Relaxed structures: P42/mnm IrO2(100) on R3m Sb2TeSe2(0001)

8 cells of IrO2(100) on 8 of Sb2TeSe2(0001), with [013] along [41-50]; the film is strained by +4.7% and −0.9% in the plane and −2.4% along its normal. The learned potential PET-MAD placed the film on the substrate, for up to three pairs of terminations. DFT then relaxed up to 6 Å on each side of the interface, with the rest of the substrate held and the rest of the film rigid, and the same atoms of each slab alone.

The interface (48 Ir, 96 O, 48 Sb, 48 Se and 24 Te atoms), relaxed in r2SCAN+rVV10:
264
Lattice="-2.0567 10.6871 0 -10.2837 -3.5624 0 0 0 56" pbc="T T F"
Se -10.279 -1.188 7.158
Se -6.165 -1.188 7.158
Se -8.222 2.375 7.158
Se -4.108 2.375 7.158
Se -10.279 5.937 7.158
Se -6.165 5.937 7.158
Se -2.052 5.937 7.158
Se -4.108 9.499 7.158
Sb -8.225 0 8.653
Sb -4.111 0 8.653
Sb -10.281 3.562 8.653
Sb -6.168 3.562 8.653
Sb -2.054 3.562 8.653
Sb -12.338 7.124 8.653
Sb -8.225 7.124 8.653
Sb -4.111 7.124 8.653
Se -8.221 -2.372 10.484
Se -10.278 1.19 10.484
Se -6.165 1.19 10.484
Se -2.051 1.19 10.484
Se -8.221 4.752 10.484
Se -4.108 4.752 10.484
Se -6.165 8.315 10.484
Se -2.051 8.315 10.484
Sb -10.284 -1.187 12.333
Sb -6.17 -1.187 12.333
Sb -8.227 2.375 12.333
Sb -4.114 2.375 12.333
Sb -10.284 5.937 12.333
Sb -6.17 5.937 12.333
Sb -2.057 5.937 12.333
Sb -4.114 9.5 12.333
Te -8.227 0 14.102
Te -4.114 0 14.102
Te 0 0 14.102
Te -10.284 3.562 14.102
Te -6.17 3.562 14.102
Te -2.057 3.562 14.102
Te -8.227 7.125 14.102
Te -4.114 7.125 14.102
Se -8.227 -2.375 17.091
Se -10.284 1.188 17.091
Se -6.17 1.188 17.091
Se -2.057 1.188 17.091
Se -8.227 4.75 17.091
Se -4.114 4.75 17.091
Se -6.17 8.312 17.091
Se -2.057 8.312 17.091
Sb -10.284 -1.187 18.597
Sb -6.17 -1.187 18.597
Sb -8.227 2.375 18.597
Sb -4.114 2.375 18.597
Sb -10.284 5.937 18.597
Sb -6.17 5.937 18.597
Sb -2.057 5.937 18.597
Sb -4.114 9.5 18.597
Se -8.227 0 20.404
Se -4.114 0 20.404
Se 0 0 20.404
Se -10.284 3.562 20.404
Se -6.17 3.562 20.404
Se -2.057 3.562 20.404
Se -8.227 7.125 20.404
Se -4.114 7.125 20.404
Sb -8.227 -2.375 22.252
Sb -10.284 1.188 22.252
Sb -6.17 1.188 22.252
Sb -2.057 1.188 22.252
Sb -8.227 4.75 22.252
Sb -4.114 4.75 22.252
Sb -6.17 8.312 22.252
Sb -2.057 8.312 22.252
Te -10.284 -1.187 24.021
Te -6.17 -1.187 24.021
Te -8.227 2.375 24.021
Te -4.114 2.375 24.021
Te -10.284 5.937 24.021
Te -6.17 5.937 24.021
Te -2.057 5.937 24.021
Te -4.114 9.5 24.021
Se -8.227 0 27.009
Se -4.114 0 27.009
Se 0 0 27.009
Se -10.284 3.562 27.009
Se -6.17 3.562 27.009
Se -2.057 3.562 27.009
Se -8.227 7.125 27.009
Se -4.114 7.125 27.009
Sb -8.227 -2.375 28.516
Sb -10.284 1.188 28.516
Sb -6.17 1.188 28.516
Sb -2.057 1.188 28.516
Sb -8.227 4.75 28.516
Sb -4.114 4.75 28.516
Sb -6.17 8.312 28.516
Sb -2.057 8.312 28.516
Se -10.331 -1.225 30.16
Se -4.136 2.33 30.238
Se -10.301 5.952 30.163
Se -4.047 9.576 30.153
Se -6.067 -1.217 30.337
Se -8.253 2.372 30.484
Se -2.015 6.04 30.47
Se -6.28 6.076 30.777
Sb -4.092 -0.283 31.814
Sb -10.371 3.591 31.851
Sb -8.375 0.039 31.965
Sb -2.128 3.56 32.37
Sb -6.115 3.594 32.504
Sb -5.146 7.63 32.566
Te -6.239 0.85 33.684
Te -10.279 1.297 33.727
Sb -9.212 6.326 34.028
Te -3.965 5.034 34.108
Sb -0.999 0.14 34.188
Te -8.931 -1.938 34.571
Te -1.781 8.359 34.607
Te -7.911 3.783 34.746
Te -3.402 2.334 34.821
Te -6.873 7.854 34.834
O -9.432 6.301 36.048
O -6.655 -1.19 36.141
O -1.348 0.426 36.146
O -5.075 4.977 36.098
O -4.33 8.101 36.118
O -5.833 1.832 36.203
O -10.268 3.112 36.158
O -0.724 3.658 36.153
Ir -6.371 3.62 36.849
Ir -7.885 -2.568 36.901
Ir -1.94 2.294 36.898
Ir -10.745 4.904 36.872
Ir -5.583 6.76 36.866
Ir -2.699 -0.896 36.996
Ir -7.031 0.509 37.04
Ir -1.137 5.36 37.03
O -3.182 0.923 37.725
O -7.586 2.296 37.737
O -2.45 4.056 37.729
O -6.847 5.43 37.654
O -11.184 6.748 37.671
O -1.669 7.153 37.746
O -8.332 -0.81 37.769
O -6.038 8.524 37.76
O -5.715 0.05 38.332
O -10.097 1.381 38.342
O -0.582 1.84 38.325
O -4.989 3.187 38.303
O -9.361 4.53 38.306
O -4.222 6.284 38.303
O -8.589 7.635 38.312
O -3.385 9.401 38.283
Ir -5.283 -1.742 39.133
Ir -9.641 -0.407 39.138
Ir -0.11 0.051 39.092
Ir -4.491 1.399 39.107
Ir -8.876 2.747 39.121
Ir -3.753 4.5 39.103
Ir -8.109 5.844 39.083
Ir -2.973 7.606 39.111
O -9.18 -2.191 39.943
O -4.04 -0.4 39.944
O -8.411 0.947 39.948
O -3.278 2.717 39.935
O -7.641 4.065 39.924
O -2.51 5.827 39.936
O -6.876 7.164 39.931
O -1.729 8.944 39.925
O -6.62 -1.29 40.482
O -1.463 0.485 40.466
O -5.843 1.831 40.47
O -10.222 3.169 40.478
O -0.707 3.606 40.479
O -5.077 4.947 40.471
O -9.438 6.277 40.473
O -4.308 8.062 40.469
Ir -7.844 -2.622 41.299
Ir -2.7 -0.838 41.294
Ir -7.071 0.501 41.298
Ir -1.934 2.276 41.293
Ir -6.304 3.616 41.293
Ir -10.676 4.952 41.294
Ir -1.164 5.397 41.296
Ir -5.533 6.732 41.294
O -8.316 -0.829 42.101
O -3.174 0.952 42.101
O -7.545 2.288 42.101
O -2.403 4.069 42.101
O -6.774 5.405 42.101
O -11.144 6.741 42.101
O -1.632 7.186 42.101
O -6.002 8.522 42.101
O -5.742 0.063 42.668
O -10.112 1.399 42.668
O -0.6 1.844 42.668
O -4.97 3.18 42.668
O -9.341 4.516 42.668
O -4.199 6.297 42.668
O -8.57 7.633 42.668
O -3.428 9.414 42.668
Ir -5.267 -1.731 43.477
Ir -9.637 -0.395 43.477
Ir -0.125 0.05 43.477
Ir -4.496 1.386 43.477
Ir -8.866 2.722 43.477
Ir -3.724 4.503 43.477
Ir -8.095 5.839 43.477
Ir -2.953 7.62 43.477
O -9.186 -2.189 44.322
O -4.044 -0.408 44.322
O -8.415 0.928 44.322
O -3.273 2.709 44.322
O -7.643 4.045 44.322
O -2.502 5.826 44.322
O -6.872 7.162 44.322
O -1.73 8.943 44.322
O -6.62 -1.29 44.821
O -1.478 0.492 44.821
O -5.849 1.827 44.821
O -10.22 3.163 44.821
O -0.707 3.609 44.821
O -5.078 4.945 44.821
O -9.448 6.28 44.821
O -4.306 8.062 44.821
Ir -7.837 -2.619 45.677
Ir -2.695 -0.838 45.677
Ir -7.066 0.498 45.677
Ir -1.924 2.279 45.677
Ir -6.294 3.615 45.677
Ir -10.665 4.951 45.677
Ir -1.152 5.396 45.677
Ir -5.523 6.732 45.677
O -8.255 -0.84 46.557
O -3.114 0.942 46.557
O -7.484 2.277 46.557
O -2.342 4.059 46.557
O -6.713 5.395 46.557
O -11.083 6.73 46.557
O -1.571 7.176 46.557
O -5.942 8.512 46.557
O -5.729 0.084 47.022
O -10.099 1.42 47.022
O -0.587 1.865 47.022
O -4.958 3.201 47.022
O -9.328 4.537 47.022
O -4.186 6.318 47.022
O -8.557 7.654 47.022
O -3.415 9.435 47.022
Ir -5.225 -1.708 47.844
Ir -9.596 -0.372 47.844
Ir -0.083 0.074 47.844
Ir -4.454 1.41 47.844
Ir -8.824 2.745 47.844
Ir -3.682 4.527 47.844
Ir -8.053 5.862 47.844
Ir -2.911 7.644 47.844
O -9.446 -2.077 48.819
O -4.304 -0.296 48.819
O -8.675 1.04 48.819
O -3.533 2.821 48.819
O -7.904 4.157 48.819
O -2.762 5.938 48.819
O -7.133 7.274 48.819
O -1.991 9.055 48.819

The strained slab of P42/mnm IrO2(100) alone (48 Ir and 96 O atoms), relaxed in r2SCAN+rVV10:
144
Lattice="-2.0567 10.6871 0 -10.2837 -3.5624 0 0 0 25.92" pbc="T T F"
O -6.781 -1.159 6.612
O -1.639 0.621 6.612
O -6.01 1.958 6.612
O -10.38 3.294 6.612
O -0.867 3.738 6.612
O -5.238 5.075 6.612
O -9.609 6.41 6.612
O -4.467 8.192 6.612
Ir -7.823 -2.536 7.524
Ir -2.682 -0.755 7.524
Ir -7.052 0.581 7.524
Ir -1.91 2.362 7.524
Ir -6.281 3.698 7.524
Ir -10.651 5.034 7.524
Ir -1.139 5.479 7.524
Ir -5.51 6.815 7.523
O -8.345 -0.747 8.314
O -3.203 1.034 8.314
O -7.574 2.37 8.314
O -2.432 4.151 8.314
O -6.802 5.487 8.314
O -11.173 6.823 8.314
O -1.66 7.268 8.314
O -6.031 8.604 8.314
O -5.755 0.108 8.858
O -10.125 1.443 8.858
O -0.613 1.888 8.858
O -4.984 3.225 8.858
O -9.354 4.56 8.859
O -4.212 6.342 8.858
O -8.583 7.678 8.858
O -3.441 9.458 8.858
Ir -5.296 -1.676 9.686
Ir -9.666 -0.341 9.686
Ir -0.154 0.105 9.686
Ir -4.524 1.441 9.686
Ir -8.895 2.777 9.686
Ir -3.753 4.558 9.686
Ir -8.124 5.894 9.686
Ir -2.982 7.675 9.686
O -9.219 -2.125 10.522
O -4.077 -0.343 10.522
O -8.448 0.992 10.522
O -3.306 2.774 10.522
O -7.677 4.11 10.522
O -2.535 5.891 10.522
O -6.905 7.227 10.522
O -1.764 9.008 10.522
O -6.655 -1.236 11.044
O -1.513 0.545 11.044
O -5.884 1.881 11.044
O -10.254 3.217 11.044
O -0.742 3.663 11.044
O -5.112 4.998 11.044
O -9.483 6.334 11.044
O -4.341 8.115 11.044
Ir -7.876 -2.566 11.877
Ir -2.734 -0.785 11.877
Ir -7.105 0.551 11.877
Ir -1.963 2.332 11.877
Ir -6.334 3.668 11.877
Ir -10.704 5.004 11.877
Ir -1.192 5.449 11.877
Ir -5.562 6.785 11.877
O -8.346 -0.776 12.682
O -3.204 1.005 12.682
O -7.575 2.341 12.682
O -2.433 4.122 12.682
O -6.804 5.458 12.682
O -11.174 6.794 12.682
O -1.662 7.239 12.682
O -6.033 8.575 12.682
O -5.772 0.116 13.249
O -10.142 1.452 13.249
O -0.63 1.897 13.249
O -5.001 3.233 13.249
O -9.371 4.569 13.249
O -4.229 6.35 13.249
O -8.6 7.686 13.249
O -3.458 9.467 13.249
Ir -5.297 -1.678 14.058
Ir -9.668 -0.342 14.058
Ir -0.155 0.103 14.058
Ir -4.526 1.439 14.058
Ir -8.897 2.775 14.058
Ir -3.755 4.556 14.058
Ir -8.125 5.892 14.058
Ir -2.983 7.673 14.058
O -9.216 -2.136 14.903
O -4.074 -0.355 14.903
O -8.445 0.981 14.903
O -3.303 2.762 14.903
O -7.674 4.098 14.903
O -2.532 5.879 14.903
O -6.902 7.215 14.903
O -1.761 8.996 14.903
O -6.651 -1.237 15.402
O -1.509 0.544 15.402
O -5.879 1.88 15.402
O -10.25 3.216 15.402
O -0.738 3.661 15.402
O -5.108 4.997 15.402
O -9.479 6.333 15.402
O -4.337 8.114 15.402
Ir -7.867 -2.567 16.258
Ir -2.725 -0.785 16.258
Ir -7.096 0.551 16.258
Ir -1.954 2.332 16.258
Ir -6.325 3.668 16.258
Ir -10.695 5.004 16.258
Ir -1.183 5.449 16.258
Ir -5.553 6.785 16.258
O -8.286 -0.787 17.137
O -3.144 0.994 17.137
O -7.514 2.33 17.137
O -2.373 4.111 17.137
O -6.743 5.447 17.137
O -11.114 6.783 17.137
O -1.601 7.229 17.137
O -5.972 8.564 17.137
O -5.759 0.137 17.603
O -10.13 1.473 17.603
O -0.617 1.918 17.603
O -4.988 3.254 17.603
O -9.358 4.59 17.603
O -4.217 6.371 17.603
O -8.587 7.707 17.603
O -3.445 9.488 17.603
Ir -5.255 -1.655 18.425
Ir -9.626 -0.319 18.425
Ir -0.113 0.126 18.425
Ir -4.484 1.462 18.425
Ir -8.855 2.798 18.425
Ir -3.713 4.579 18.425
Ir -8.083 5.915 18.425
Ir -2.942 7.696 18.425
O -9.477 -2.024 19.4
O -4.335 -0.243 19.4
O -8.705 1.093 19.4
O -3.564 2.874 19.4
O -7.934 4.21 19.4
O -2.792 5.991 19.4
O -7.163 7.327 19.4
O -2.021 9.108 19.4
